Relaxed point defects in In4S3Se (P3m1)

Each is one defect in a periodic cell, named by the atoms that it adds and removes. Nearby atoms may have rearranged, and its site needn't be the most stable one. Unless it was free, the lattice is the bulk crystal's, which may come from another functional.

One interstitial Se atom (In28S21Se8, charge +2), loosely relaxed in r2SCAN+rVV10:
57
Lattice="7.8122 6.7656 0 -1.9531 10.1484 0 0 0 16.4589" pbc="T T T"
S 0.219 11.477 0.893
In -0.02 9.047 1.028
S 5.636 7.827 1.263
S -0.043 4.597 1.404
S 5.692 14.621 1.395
S 2.044 7.819 1.469
S 3.904 11.293 1.481
S 3.891 4.495 1.571
In -0.031 2.162 1.822
In 3.907 9.079 2.645
In 1.884 12.349 2.64
In 5.835 12.414 2.65
In 1.915 5.58 2.668
In 5.857 5.75 2.691
Se 0.622 0.978 3.986
In 1.913 5.548 5.434
In 3.907 9.053 5.441
In 1.9 12.323 5.43
In 5.847 12.384 5.431
In 5.818 5.691 5.452
In -0.029 2.109 6.158
S 3.877 4.449 6.548
S 2.062 7.782 6.637
S 3.906 11.275 6.595
S -0.044 4.535 6.658
S 5.701 14.58 6.696
S 5.653 7.812 6.812
In -0.008 9 7.064
S 0.194 11.434 7.128
S -0.024 2.252 9.622
S 1.953 5.602 9.554
S 5.862 5.634 9.558
S 3.896 8.997 9.567
S 2.017 12.413 9.649
S 5.863 12.373 9.55
S -0.015 8.965 9.717
In -0.001 4.532 10.743
In 3.92 4.535 10.736
In 5.837 7.866 10.746
In 3.952 11.226 10.742
In 0.026 11.348 10.738
In 2.044 7.801 10.756
In 5.742 14.565 10.76
In 0.004 4.543 13.525
In 3.919 4.537 13.509
In 2.049 7.796 13.536
In 5.832 7.864 13.524
In 3.958 11.22 13.497
In 0.033 11.351 13.523
In 5.73 14.565 13.537
Se -0.018 8.974 14.708
Se -0.023 2.252 14.818
Se 2.028 12.414 14.784
Se 1.96 5.59 14.902
Se 5.843 5.641 14.896
Se 3.898 9.009 14.884
Se 5.857 12.361 14.897

One interstitial Se atom (In28S21Se8, charge +4), relaxed in r2SCAN+rVV10:
57
Lattice="7.8122 6.7656 0 -1.9531 10.1484 0 0 0 16.4589" pbc="T T T"
In 0.029 8.901 0.932
S 5.684 7.983 1.024
S 5.814 14.279 0.979
S 0.09 11.333 1.29
S 2.102 7.693 1.372
S 3.938 11.247 1.433
S 3.85 4.401 1.48
S -0.013 4.273 1.781
In 5.94 5.634 1.814
In -0.119 1.841 2.328
In 3.916 8.999 2.545
In 2.025 12.309 2.65
In 1.959 5.552 2.704
In 5.841 12.378 2.656
Se 7.407 6.414 3.866
In 3.959 9.186 5.336
In 2.002 5.74 5.436
In 2.064 12.51 5.412
In 5.857 12.515 5.435
In 6.053 5.902 6.043
S -0.124 11.31 6.088
S 3.98 4.606 6.527
S 3.932 11.355 6.599
S 0.036 4.865 6.734
S 2.197 7.935 6.652
S 5.653 8.134 6.943
S 5.809 14.529 6.983
In 0.087 9.063 7.113
In 0.034 2.463 7.169
S 1.959 5.652 9.509
S 1.956 12.443 9.472
S 5.827 5.694 9.559
S 3.883 9.066 9.569
S 5.857 12.391 9.582
S 0.043 2.288 9.702
S 0.009 9.086 9.687
In 3.883 4.517 10.707
In 2.043 7.841 10.732
In 3.874 11.306 10.711
In 5.748 14.632 10.717
In 0.029 4.662 10.777
In 5.766 7.901 10.769
In 0.162 11.392 10.832
In 0.026 4.509 13.527
In 3.875 4.487 13.512
In 2.041 7.775 13.501
In 5.859 7.931 13.542
In 3.852 11.257 13.464
In 5.758 14.564 13.496
In 0.041 11.412 13.601
Se -0.002 8.997 14.671
Se 5.836 5.645 14.814
Se 3.863 9.035 14.821
Se 5.834 12.324 14.785
Se -0.013 2.268 14.873
Se 1.946 5.6 14.903
Se 2.012 12.427 14.91

One interstitial Se atom (In28S21Se8, charge -2), relaxed in r2SCAN+rVV10:
57
Lattice="7.8122 6.7656 0 -1.9531 10.1484 0 0 0 16.4589" pbc="T T T"
S 0.038 4.464 1.48
S 3.94 4.453 1.532
S 1.986 7.87 1.511
S 5.879 7.854 1.482
S 0.013 11.236 1.543
S 3.95 11.231 1.528
S 5.895 14.615 1.475
In 5.909 5.604 2.645
In 5.908 12.368 2.636
In -0.002 2.224 2.651
In 1.969 5.61 2.652
In 0.015 8.97 2.661
In 3.943 8.976 2.668
In 1.984 12.338 2.696
In -0.007 2.248 5.435
In 5.871 5.607 5.45
In 5.903 12.373 5.416
In 1.977 5.619 5.458
In -0.009 8.984 5.454
In 3.936 8.992 5.457
In 1.978 12.371 5.505
S 0.03 4.495 6.591
S 3.926 4.493 6.608
S 1.969 7.885 6.58
S 5.886 7.861 6.595
S -0.02 11.248 6.554
S 3.974 11.248 6.572
S 5.858 14.605 6.582
S 1.929 11.881 9.18
S -0.421 9.096 9.364
S 0.147 2.458 9.517
S 1.834 5.917 9.487
S 5.771 5.759 9.562
S 3.977 8.972 9.564
S 5.806 12.385 9.632
In 1.658 8.246 10.512
In 6.055 8.023 10.632
In 0.056 11.294 10.648
In 3.779 11.265 10.649
In 0.097 4.662 10.741
In 5.646 14.664 10.708
In 3.766 5.899 11.253
Se 3.693 3.455 11.988
In 2.178 7.673 13.252
In 5.891 7.774 13.414
In 3.836 11.142 13.441
In 0.084 4.421 13.528
In 0.061 11.055 13.456
In 5.86 14.524 13.48
In 3.866 4.209 14.403
Se 0.076 8.759 14.75
Se 0.087 2.129 14.8
Se 3.956 8.86 14.79
Se 5.812 12.25 14.787
Se 5.987 5.605 14.958
Se 1.843 5.675 15.045
Se 1.958 11.888 15.192

One interstitial Se atom (In28S21Se8, charge +1, atomic moments summing to 0.6 μB), relaxed in r2SCAN+rVV10:
57
Lattice="7.8122 6.7656 0 -1.9531 10.1484 0 0 0 16.4589" pbc="T T T"
S 0.207 11.55 0.909
In -0.041 9.014 0.989
S 5.707 7.832 1.26
S -0.079 4.596 1.441
S 3.888 11.217 1.505
S 5.594 14.566 1.452
S 3.845 4.456 1.554
S 2.085 7.798 1.583
In 0.009 2.164 1.901
In 1.882 12.312 2.627
In 1.905 5.559 2.678
In 5.777 5.711 2.651
In 3.966 9.007 2.688
In 5.779 12.395 2.665
Se 0.618 0.974 4.064
In 1.906 5.529 5.432
In 5.801 5.733 5.407
In 1.893 12.333 5.421
In 5.827 12.377 5.436
In 3.94 9.072 5.472
In -0.031 2.124 6.226
S 3.882 4.458 6.55
S 2.048 7.792 6.606
S 3.888 11.293 6.63
S -0.057 4.553 6.691
S 5.688 14.608 6.663
S 5.651 7.802 6.857
In -0.018 9.008 7.05
S 0.216 11.44 7.161
S 1.966 5.591 9.532
S 5.86 5.647 9.549
S 5.88 12.373 9.535
S -0.041 2.268 9.594
S 3.902 9.019 9.551
S 2.059 12.439 9.64
S -0.013 8.967 9.707
In 0.013 4.541 10.739
In 2.062 7.796 10.728
In 5.833 7.876 10.739
In 3.973 11.238 10.749
In 0.036 11.383 10.683
In 5.736 14.563 10.742
In 3.93 4.548 10.75
In 0.04 11.362 13.449
In 0.012 4.543 13.522
In 3.924 4.543 13.524
In 2.054 7.803 13.496
In 5.84 7.864 13.518
In 3.965 11.221 13.504
In 5.745 14.567 13.507
Se -0.006 8.998 14.627
Se -0.002 2.246 14.787
Se 2.019 12.402 14.77
Se 1.959 5.608 14.897
Se 5.864 5.64 14.888
Se 3.901 8.999 14.876
Se 5.866 12.371 14.892

One interstitial Se atom (In28S21Se8, charge +3, atomic moments summing to 0.6 μB), relaxed in r2SCAN+rVV10:
57
Lattice="7.8122 6.7656 0 -1.9531 10.1484 0 0 0 16.4589" pbc="T T T"
S 5.831 14.372 0.915
In 0.011 9.034 1.027
S 5.861 8.085 1.168
S 3.843 4.463 1.408
S 2.093 7.8 1.378
S 3.949 11.297 1.427
S -0.053 11.427 1.445
S 0.002 4.367 1.597
In 5.926 5.696 1.795
In 3.977 9.038 2.519
In 1.906 5.593 2.598
In 2.005 12.369 2.58
In 5.92 12.442 2.561
In -0.138 1.997 2.91
Se 5.369 16.217 3.94
In 3.975 9.154 5.31
In 2.071 12.484 5.35
In 2.006 5.688 5.353
In 5.872 12.525 5.361
S -0.114 11.229 6.022
In 6.005 5.766 6.101
S 3.95 11.342 6.549
S 3.902 4.526 6.575
S 2.18 7.891 6.593
S 0.041 4.821 6.685
S 5.635 8.058 6.936
In 0.009 2.407 7.01
In 0.064 8.999 7.073
S 5.811 14.431 7.068
S 1.96 5.652 9.521
S 1.967 12.433 9.484
S 0.052 2.274 9.612
S 5.835 5.674 9.582
S 3.882 9.061 9.573
S 5.848 12.367 9.63
S 0.021 9.074 9.676
In 3.882 4.507 10.717
In 2.043 7.841 10.747
In 5.799 7.914 10.737
In 3.861 11.287 10.748
In 5.777 14.626 10.733
In 0.038 4.61 10.763
In 0.135 11.387 10.801
In 0.028 4.486 13.521
In 3.876 4.495 13.52
In 2.04 7.805 13.522
In 5.885 7.956 13.519
In 3.847 11.255 13.501
In 5.792 14.594 13.516
In 0.023 11.416 13.577
Se 0.015 9.035 14.701
Se 5.837 5.673 14.794
Se 3.897 9.023 14.844
Se 5.847 12.336 14.777
Se -0.005 2.267 14.893
Se 1.937 5.609 14.891
Se 1.986 12.428 14.912

One interstitial S atom (In28S22Se7, charge +2), loosely relaxed in r2SCAN+rVV10:
57
Lattice="7.8122 6.7656 0 -1.9531 10.1484 0 0 0 16.4589" pbc="T T T"
S -0.003 4.527 1.496
S 1.972 7.905 1.508
S 5.874 7.917 1.546
S 0.004 11.278 1.507
S 3.912 11.286 1.487
S 3.882 4.498 1.596
S 5.882 14.662 1.551
In 0.025 2.284 2.645
In 3.905 9.048 2.642
In 1.92 5.665 2.673
In 5.858 5.652 2.665
In 0.031 9.037 2.678
In 1.957 12.368 2.676
In 5.854 12.387 2.671
In 0.104 2.367 5.425
In 1.91 5.693 5.442
In 3.796 9.126 5.425
In 5.825 5.576 5.451
In -0.002 9.06 5.467
In 1.935 12.404 5.456
In 5.85 12.404 5.465
S 5.859 7.966 6.496
S 3.844 4.519 6.564
S -0.008 4.559 6.646
S 1.948 7.922 6.629
S -0.012 11.304 6.635
S 3.897 11.321 6.648
S 5.858 14.682 6.622
In 5.785 8.017 9.089
S 5.564 5.573 9.173
S 0.137 9.175 9.392
S 0.088 2.356 9.586
S 1.93 5.652 9.588
S 3.71 9.2 9.571
S 1.91 12.545 9.617
S 5.878 12.494 9.57
In 5.799 14.935 9.978
In 1.867 7.875 10.727
In 3.879 11.461 10.71
In -0.022 4.598 10.775
In 3.879 4.609 10.849
In 0.031 11.28 10.786
S 5.361 15.95 12.289
In 3.98 11.334 13.448
In 0.057 4.465 13.536
In 1.9 7.783 13.5
In 0.13 11.197 13.543
In 4.005 4.49 13.654
In 6.111 7.524 13.865
Se 4.042 8.922 14.502
In 5.9 14.734 14.454
Se 0.141 2.21 14.878
Se 1.964 5.585 14.905
Se 2.061 12.34 14.898
Se 5.912 12.234 14.961
Se 0.292 9.094 15.112
Se 5.66 5.542 15.44

One interstitial S atom (In28S22Se7, charge +4), loosely relaxed in r2SCAN+rVV10:
57
Lattice="7.8122 6.7656 0 -1.9531 10.1484 0 0 0 16.4589" pbc="T T T"
S 3.876 4.472 1.526
S 3.92 11.27 1.476
S 5.872 14.637 1.529
S 0.025 4.554 1.587
S 2.016 7.865 1.559
S 5.875 7.908 1.551
S 0.03 11.266 1.585
In 0.018 2.275 2.644
In 5.843 5.617 2.567
In 0.029 8.979 2.62
In 1.99 5.635 2.728
In 3.924 9.051 2.66
In 2.002 12.388 2.669
In 5.839 12.389 2.653
In 0.029 2.375 5.43
In 5.73 5.587 5.351
In 0.098 8.919 5.409
In 5.859 12.282 5.439
In 1.98 5.641 5.498
In 3.797 9.076 5.451
In 2.073 12.468 5.466
S 5.856 7.875 6.539
S 0.029 11.245 6.532
S 5.818 14.66 6.543
S 0.02 4.544 6.664
S 3.926 4.524 6.705
S 1.964 7.875 6.696
S 3.923 11.265 6.693
In 5.733 7.904 9.085
In 0.063 11.281 9.104
In 5.761 14.53 9.076
S 2.118 12.565 9.439
S -0.024 2.427 9.452
S 3.617 9.057 9.49
S 5.885 12.129 9.493
S 1.901 5.626 9.595
S 0.004 8.939 9.731
S 5.904 5.687 10.119
In 3.864 11.253 10.699
In 3.75 4.483 10.828
In 0.027 4.538 10.889
In 1.964 7.779 10.892
S 0.097 0.132 12.475
In 3.865 11.297 13.421
In 3.847 4.527 13.608
In 0.03 4.504 13.667
In 1.934 7.87 13.667
In 5.889 14.99 14.049
In 6.108 7.791 14.092
In -0.218 11.188 14.22
Se 5.79 12.503 14.696
Se 3.977 9.068 14.755
Se 1.954 12.37 14.829
Se 1.945 5.64 15
Se 5.657 5.528 15.241
Se 0.2 8.907 15.347
Se -0.04 2.519 15.378

One interstitial S atom (In28S22Se7, charge -2), relaxed in r2SCAN+rVV10:
57
Lattice="7.8122 6.7656 0 -1.9531 10.1484 0 0 0 16.4589" pbc="T T T"
S 3.84 4.473 1.363
S 0.02 4.595 1.363
S 2.032 7.856 1.371
S 5.842 7.937 1.41
S 0.069 11.287 1.431
S 5.858 14.605 1.423
S 3.922 11.279 1.535
In 0.024 2.308 2.628
In 1.961 5.642 2.615
In 5.817 5.625 2.622
In 0.036 8.985 2.633
In 3.909 8.978 2.629
In 1.94 12.441 2.635
In 5.915 12.41 2.633
S 7.805 6.773 4.03
In 5.82 5.622 5.446
In 3.911 8.975 5.437
In 1.942 12.444 5.435
In 5.917 12.405 5.434
In 0.025 2.31 5.455
In 1.965 5.637 5.459
In 0.042 8.982 5.451
S 3.922 11.278 6.525
S 0.07 11.286 6.635
S 5.859 14.601 6.639
S 3.842 4.473 6.708
S 0.023 4.595 6.709
S 2.038 7.85 6.699
S 5.843 7.933 6.653
S -0.01 2.255 9.595
S 1.942 5.644 9.605
S 5.851 5.643 9.592
S -0.013 9.024 9.593
S 3.894 9.032 9.595
S 1.953 12.405 9.599
S 5.844 12.399 9.597
In -0.008 4.511 10.737
In 3.902 4.515 10.736
In 1.947 7.902 10.738
In 5.847 7.898 10.734
In -0.001 11.281 10.736
In 5.851 14.656 10.734
In 3.9 11.278 10.751
In -0.01 4.508 13.528
In 3.9 4.511 13.526
In 1.94 7.901 13.528
In 5.848 7.898 13.53
In -0.005 11.278 13.531
In 3.895 11.279 13.531
In 5.85 14.657 13.53
Se 1.94 5.641 14.848
Se -0.011 2.254 14.861
Se 5.847 5.641 14.859
Se -0.018 9.024 14.864
Se 3.891 9.025 14.86
Se 1.941 12.405 14.862
Se 5.845 12.401 14.859

One interstitial S atom (In28S22Se7, charge -4), loosely relaxed in r2SCAN+rVV10:
57
Lattice="7.8122 6.7656 0 -1.9531 10.1484 0 0 0 16.4589" pbc="T T T"
S -1.928 10.115 0.012
S 0.024 4.841 1.23
S 3.937 4.661 1.541
S 1.953 8.05 1.536
S 3.934 11.394 1.596
S 5.785 8.123 1.736
S 0.125 11.518 1.71
S 5.826 14.696 1.749
In 1.903 5.747 2.615
In -0.004 9.216 2.695
In 5.971 12.381 2.734
In 0.028 2.674 2.833
In 5.848 5.841 2.76
In 3.82 9.174 2.829
In 2.06 12.606 2.799
In 1.89 5.522 5.424
In 0.022 1.652 5.515
In 5.883 5.736 5.522
In -0.073 9.126 5.457
In 6.021 12.241 5.51
In 3.758 9.017 5.596
In 2.099 12.447 5.55
S 0.083 4.236 6.581
S 3.907 4.552 6.624
S 1.795 7.785 6.585
S 5.866 14.597 6.556
S 4.022 11.285 6.691
S 5.553 7.851 6.838
S 0.372 11.206 6.812
S 2.022 5.659 9.266
S 5.742 12.441 9.427
S 0.009 2.33 9.548
S 5.871 5.638 9.535
S 3.944 9.087 9.546
S -0.028 8.998 9.556
S 1.944 12.36 9.558
In 2.009 7.817 10.546
In 3.838 4.522 10.572
In 0.023 4.76 10.668
In 5.904 7.916 10.656
In -0.049 11.282 10.672
In 3.921 11.311 10.739
In 5.84 14.611 10.693
In 3.816 4.497 13.328
In 1.974 7.753 13.299
In -0.117 4.116 13.431
In 5.947 7.947 13.44
In 3.894 11.247 13.519
In -0.089 11.271 13.456
In 5.829 14.585 13.465
Se 0.084 8.906 14.642
Se 1.841 5.528 14.657
Se 5.742 5.566 14.672
Se 3.884 8.925 14.732
Se 1.894 12.397 14.738
Se 5.848 12.366 14.805
Se -0.009 1.794 15.208

One interstitial S atom (In28S22Se7, charge +1, atomic moments summing to 0.6 μB), relaxed in r2SCAN+rVV10:
57
Lattice="7.8122 6.7656 0 -1.9531 10.1484 0 0 0 16.4589" pbc="T T T"
S 0.021 4.542 1.484
S 3.912 4.529 1.535
S 1.989 7.912 1.51
S 5.884 7.944 1.496
S 0.013 11.314 1.503
S 3.919 11.302 1.484
S 5.883 14.685 1.505
In 5.864 5.691 2.647
In 5.872 12.408 2.648
In 0.018 2.3 2.652
In 1.955 5.664 2.667
In 0.04 9.06 2.654
In 3.929 9.059 2.652
In 1.971 12.417 2.659
In 0.017 2.312 5.433
In 1.953 5.67 5.446
In 5.856 5.693 5.438
In 3.916 9.064 5.437
In 1.966 12.431 5.438
In 5.869 12.422 5.449
In 0.027 9.069 5.451
S 3.915 4.539 6.565
S 0.012 4.55 6.611
S 1.976 7.924 6.588
S 5.881 7.95 6.58
S 0.008 11.327 6.585
S 3.916 11.31 6.6
S 5.867 14.698 6.583
S 5.602 5.744 9.275
S 0.112 9.165 9.311
S 5.844 12.412 9.5
S 1.925 12.512 9.537
S -0.007 2.285 9.63
S 1.921 5.668 9.589
S 3.795 9.118 9.634
In 5.795 14.84 9.946
In 5.782 7.907 10.525
In -0.025 4.577 10.734
In 1.814 7.926 10.712
In 0.04 11.276 10.716
In 3.854 11.418 10.711
In 3.898 4.572 10.762
S 5.683 15.673 12.299
In 6.033 7.543 13.406
In -0.008 4.478 13.499
In 1.835 7.836 13.498
In 0.078 11.172 13.486
In 3.917 11.333 13.475
In 3.968 4.5 13.574
Se 3.992 8.926 14.506
In 5.868 14.724 14.648
Se 0.011 2.151 14.709
Se 1.92 5.589 14.836
Se 1.987 12.386 14.871
Se 5.868 12.201 15
Se 0.281 9.143 15.164
Se 5.595 5.728 15.253

One interstitial S atom (In28S22Se7, charge +3, atomic moments summing to 0.6 μB), relaxed in r2SCAN+rVV10:
57
Lattice="7.8122 6.7656 0 -1.9531 10.1484 0 0 0 16.4589" pbc="T T T"
S 3.887 4.477 1.516
S 2.025 7.868 1.541
S 5.877 7.91 1.542
S 3.921 11.262 1.471
S 5.868 14.641 1.515
S 0.02 4.547 1.586
S 0.017 11.274 1.573
In 5.847 5.624 2.578
In 0.033 8.981 2.605
In 5.837 12.395 2.648
In 0.009 2.273 2.666
In 1.99 5.636 2.713
In 3.928 9.045 2.666
In 2 12.388 2.656
In 5.754 5.589 5.357
In 0.065 8.931 5.389
In 5.853 12.303 5.424
In 2.058 12.464 5.446
In 0.014 2.346 5.455
In 1.972 5.638 5.48
In 3.808 9.059 5.453
S 0.041 11.243 6.533
S 5.817 14.653 6.54
S 0.012 4.545 6.642
S 5.845 7.87 6.572
S 3.916 4.524 6.678
S 1.944 7.875 6.666
S 3.916 11.268 6.663
In 5.716 7.997 9.172
In 0.168 11.25 9.156
In 5.655 14.476 9.153
S 0.052 2.409 9.437
S 2.208 12.629 9.441
S 3.524 9.081 9.457
S 5.907 12.003 9.498
S 1.889 5.605 9.601
S -0.058 8.909 9.8
S 5.848 5.785 10.236
In 3.871 11.234 10.704
In 0.041 4.478 10.896
In 3.749 4.51 10.854
In 1.923 7.768 10.876
S 0.143 0.18 12.451
In 3.861 11.295 13.421
In 3.829 4.514 13.624
In 1.959 7.845 13.647
In 0.054 4.508 13.666
In 6.109 7.814 14.022
In 5.903 15.003 13.967
In -0.198 11.2 14.23
Se 5.801 12.522 14.666
Se 3.981 9.066 14.765
Se 1.974 12.37 14.873
Se 1.95 5.643 15.036
Se 5.685 5.549 15.192
Se 0.199 8.892 15.316
Se -0.048 2.512 15.373

In in place of one Se atom (In29S21Se6, charge +1), relaxed in r2SCAN+rVV10:
56
Lattice="7.8122 6.7656 0 -1.9531 10.1484 0 0 0 16.4589" pbc="T T T"
S 2.029 7.845 1.444
S 3.965 11.242 1.447
S 5.951 14.607 1.447
S 4.011 4.484 1.453
S 0.09 4.369 1.598
S 6.015 7.909 1.63
S 0.058 11.257 1.73
In 2.074 5.609 2.639
In 5.963 5.562 2.649
In 3.932 9.013 2.644
In 5.905 12.361 2.626
In 0.082 8.892 2.686
In 2.102 12.422 2.697
In 0.074 2.23 3.023
In 2.035 5.616 5.439
In 5.916 5.593 5.448
In 3.949 9.003 5.444
In 5.919 12.381 5.429
In 0.06 8.956 5.474
In 2.043 12.389 5.486
In 0.059 2.239 5.778
S 3.967 4.492 6.611
S 0.072 4.582 6.645
S 5.845 7.824 6.638
S 2.029 7.856 6.597
S 0.134 11.201 6.646
S 3.997 11.244 6.599
S 5.908 14.621 6.597
S -0.108 2.332 9.333
S 5.794 5.642 9.492
S 1.899 5.707 9.505
S -0.104 9.017 9.527
S 3.759 9.097 9.518
S 1.896 12.505 9.547
S 5.715 12.453 9.508
In -0.132 11.35 10.447
In 5.775 7.944 10.521
In -0.092 4.567 10.571
In 3.835 4.611 10.706
In 1.861 7.929 10.7
In 3.81 11.322 10.722
In 5.759 14.675 10.702
In -0.18 4.16 13.336
In 6.043 8.177 13.292
In -0.158 11.426 13.259
In 3.863 4.703 13.501
In 1.832 7.874 13.495
In 3.752 11.281 13.521
In 5.815 14.64 13.495
Se 1.684 5.523 14.743
Se 5.902 5.89 14.735
Se 3.922 8.948 14.736
Se -0.1 9.215 14.759
Se 5.827 12.317 14.774
Se 1.754 12.526 14.762
In 0.217 2.029 16.127

In in place of one Se atom (In29S21Se6, charge +3), relaxed in r2SCAN+rVV10:
56
Lattice="7.8122 6.7656 0 -1.9531 10.1484 0 0 0 16.4589" pbc="T T T"
S 3.944 4.545 1.393
S 1.964 7.895 1.392
S 3.87 11.275 1.375
S 5.88 14.62 1.385
S 0.001 4.352 1.492
S 6.005 7.988 1.503
S -0.134 11.359 1.477
In 1.997 5.647 2.571
In 5.916 5.614 2.576
In -0.008 8.988 2.564
In 3.883 9.056 2.578
In 1.954 12.45 2.561
In 5.811 12.374 2.568
In 0.016 2.26 2.997
In 1.955 5.639 5.382
In 5.87 5.646 5.387
In 0.011 9.034 5.376
In 3.919 9.017 5.391
In 1.951 12.4 5.377
In 5.87 12.401 5.381
In 0.013 2.259 5.756
S 3.914 4.509 6.502
S 1.96 7.895 6.506
S 3.915 11.28 6.509
S 5.876 14.662 6.503
S 0.01 4.601 6.625
S 5.8 7.85 6.627
S 0.087 11.231 6.629
S -0.012 2.254 9.488
S 5.854 5.609 9.603
S 1.967 5.668 9.593
S -0.013 8.984 9.623
S 3.851 9.035 9.636
S 1.961 12.432 9.626
S 5.795 12.404 9.615
In -0.01 4.504 10.574
In 5.859 7.899 10.593
In -0.024 11.282 10.604
In 3.893 4.535 10.78
In 1.931 7.881 10.807
In 3.876 11.274 10.811
In 5.844 14.647 10.781
In -0.028 4.61 13.396
In 5.805 7.848 13.419
In 0.099 11.24 13.431
In 3.905 4.568 13.577
In 1.916 7.862 13.618
In 3.869 11.247 13.609
In 5.869 14.634 13.575
Se 1.857 5.55 14.93
Se 5.909 5.702 14.911
Se 3.96 8.946 14.913
Se -0.039 9.093 14.924
Se 5.885 12.325 14.916
Se 1.882 12.452 14.913
In -0.044 2.27 16.048

In in place of one Se atom (In29S21Se6, charge -1), loosely relaxed in r2SCAN+rVV10:
56
Lattice="7.8122 6.7656 0 -1.9531 10.1484 0 0 0 16.4589" pbc="T T T"
S 3.94 4.499 1.518
S 1.972 7.863 1.492
S 3.935 11.25 1.503
S 5.877 14.641 1.501
S 0.034 4.436 1.57
S 5.913 7.877 1.619
S 0.011 11.27 1.604
In 1.989 5.627 2.68
In 5.882 5.584 2.716
In 0.023 8.967 2.678
In 3.894 9.009 2.679
In 2.011 12.397 2.688
In 5.874 12.391 2.66
In 0.029 2.233 2.856
In 1.994 5.611 5.479
In 5.882 5.587 5.508
In 0.028 8.983 5.476
In 3.919 9.005 5.471
In 1.996 12.389 5.484
In 5.886 12.391 5.462
In 0.033 2.231 5.633
S 0.028 4.527 6.643
S 1.985 7.865 6.615
S 5.851 7.853 6.636
S 0.073 11.228 6.637
S 3.952 11.254 6.614
S 5.9 14.63 6.635
S 3.924 4.476 6.651
S 0.045 2.198 9.466
S 1.975 5.628 9.501
S 5.861 5.626 9.507
S -0.027 9.002 9.518
S 3.834 9.045 9.508
S 5.817 12.412 9.526
S 1.961 12.454 9.523
In 0 4.472 10.599
In 5.85 7.91 10.61
In 3.924 4.536 10.712
In 1.913 7.872 10.675
In 3.87 11.285 10.699
In 5.853 14.661 10.708
In 0.062 11.255 10.79
In -0.211 4.053 13.339
In 5.889 8.372 13.365
In 3.939 4.676 13.518
In 1.769 7.777 13.459
In 3.815 11.284 13.496
In 5.835 14.731 13.505
In -0.135 11.614 13.621
Se 1.715 5.418 14.715
Se 5.933 6.021 14.715
Se 5.864 12.402 14.716
Se 3.71 8.963 14.753
Se -0.019 9.142 14.77
Se 2.068 12.589 14.867
In -0.077 2.131 15.806

In in place of one Se atom (In29S21Se6, charge -3), loosely relaxed in r2SCAN+rVV10:
56
Lattice="7.8122 6.7656 0 -1.9531 10.1484 0 0 0 16.4589" pbc="T T T"
S 6.391 8.032 0.983
S 1.895 7.838 1.443
S 3.961 4.413 1.492
S 4.02 11.064 1.544
S 0.042 4.531 1.615
S 0.123 11.257 1.635
S 5.757 14.665 1.578
In 2.062 5.634 2.643
In 5.705 5.938 2.571
In 4.119 8.578 2.564
In 0.054 2.236 2.749
In -0.014 8.926 2.657
In 2.164 12.309 2.685
In 5.812 12.402 2.697
In 2.024 5.647 5.436
In 5.938 5.622 5.386
In 3.892 9.145 5.371
In -0.016 2.223 5.534
In 0.063 8.972 5.456
In 2.06 12.418 5.477
In 5.868 12.43 5.498
S 0.051 4.512 6.576
S 3.955 4.528 6.605
S 2.01 7.867 6.619
S 5.839 7.886 6.59
S 0.062 11.267 6.555
S 3.965 11.352 6.741
S 5.934 14.671 6.662
S -0.016 2.306 9.537
S 1.883 5.647 9.537
S 5.811 5.656 9.513
S -0.073 9.038 9.501
S 3.825 9.073 9.492
S 1.9 12.444 9.523
S 5.803 12.424 9.56
In 1.892 7.925 10.645
In 3.859 4.546 10.675
In 5.803 7.94 10.707
In 3.836 11.303 10.697
In 5.806 14.688 10.69
In -0.059 4.534 10.808
In -0.032 11.289 10.764
In 1.93 7.839 13.425
In 3.841 4.521 13.462
In 6.252 8.206 13.476
In 3.76 11.253 13.493
In 5.777 14.696 13.486
In -0.372 4.26 13.623
In -0.405 11.183 13.576
Se 1.785 5.561 14.692
Se 5.775 5.785 14.701
Se 3.913 8.956 14.711
Se 1.779 12.379 14.725
Se -0.004 8.875 14.835
Se 5.628 12.503 14.852
In 0.392 2.466 15.813

In in place of one Se atom (In29S21Se6, charge -4, atomic moments summing to 0.6 μB), loosely relaxed in r2SCAN+rVV10:
56
Lattice="7.8122 6.7656 0 -1.9531 10.1484 0 0 0 16.4589" pbc="T T T"
S 6.474 8.144 0.637
S 4.013 4.522 1.536
S 1.989 7.847 1.492
S 3.998 11.21 1.547
S 5.879 14.648 1.515
S 0.096 4.516 1.662
S 0.153 11.286 1.673
In 5.916 6.039 2.518
In 4.251 8.715 2.495
In -0.081 2.111 2.67
In 2.092 5.649 2.707
In 0.059 8.944 2.665
In 2.164 12.429 2.74
In 5.859 12.442 2.693
In 5.801 5.456 5.346
In 3.724 9.11 5.324
In -0.157 2.161 5.452
In 1.961 5.615 5.507
In 0.012 8.948 5.461
In 1.977 12.424 5.519
In 5.802 12.439 5.489
S -0.04 4.449 6.545
S 5.71 7.811 6.495
S -0.052 11.254 6.519
S 1.902 7.827 6.701
S 3.912 11.328 6.719
S 5.891 14.66 6.677
S 3.81 4.465 6.753
S 1.878 5.642 9.546
S -0.082 9.049 9.514
S 3.867 9.048 9.515
S 1.892 12.405 9.534
S 5.801 12.423 9.54
S -0.036 2.287 9.582
S 5.809 5.674 9.552
In 1.896 7.932 10.623
In 3.858 4.522 10.659
In 3.851 11.287 10.684
In 5.804 14.676 10.688
In -0.069 4.539 10.807
In 5.814 7.934 10.835
In -0.044 11.285 10.804
In 3.852 4.486 13.439
In 1.963 7.883 13.392
In 3.826 11.258 13.473
In 5.798 14.679 13.48
In -0.307 4.268 13.613
In 6.307 8.193 13.638
In -0.394 11.162 13.616
Se 1.838 5.614 14.65
Se 5.774 5.7 14.708
Se 3.912 8.982 14.72
Se 1.826 12.347 14.702
Se 0.014 8.841 14.841
Se 5.68 12.49 14.845
In 0.583 2.606 15.821
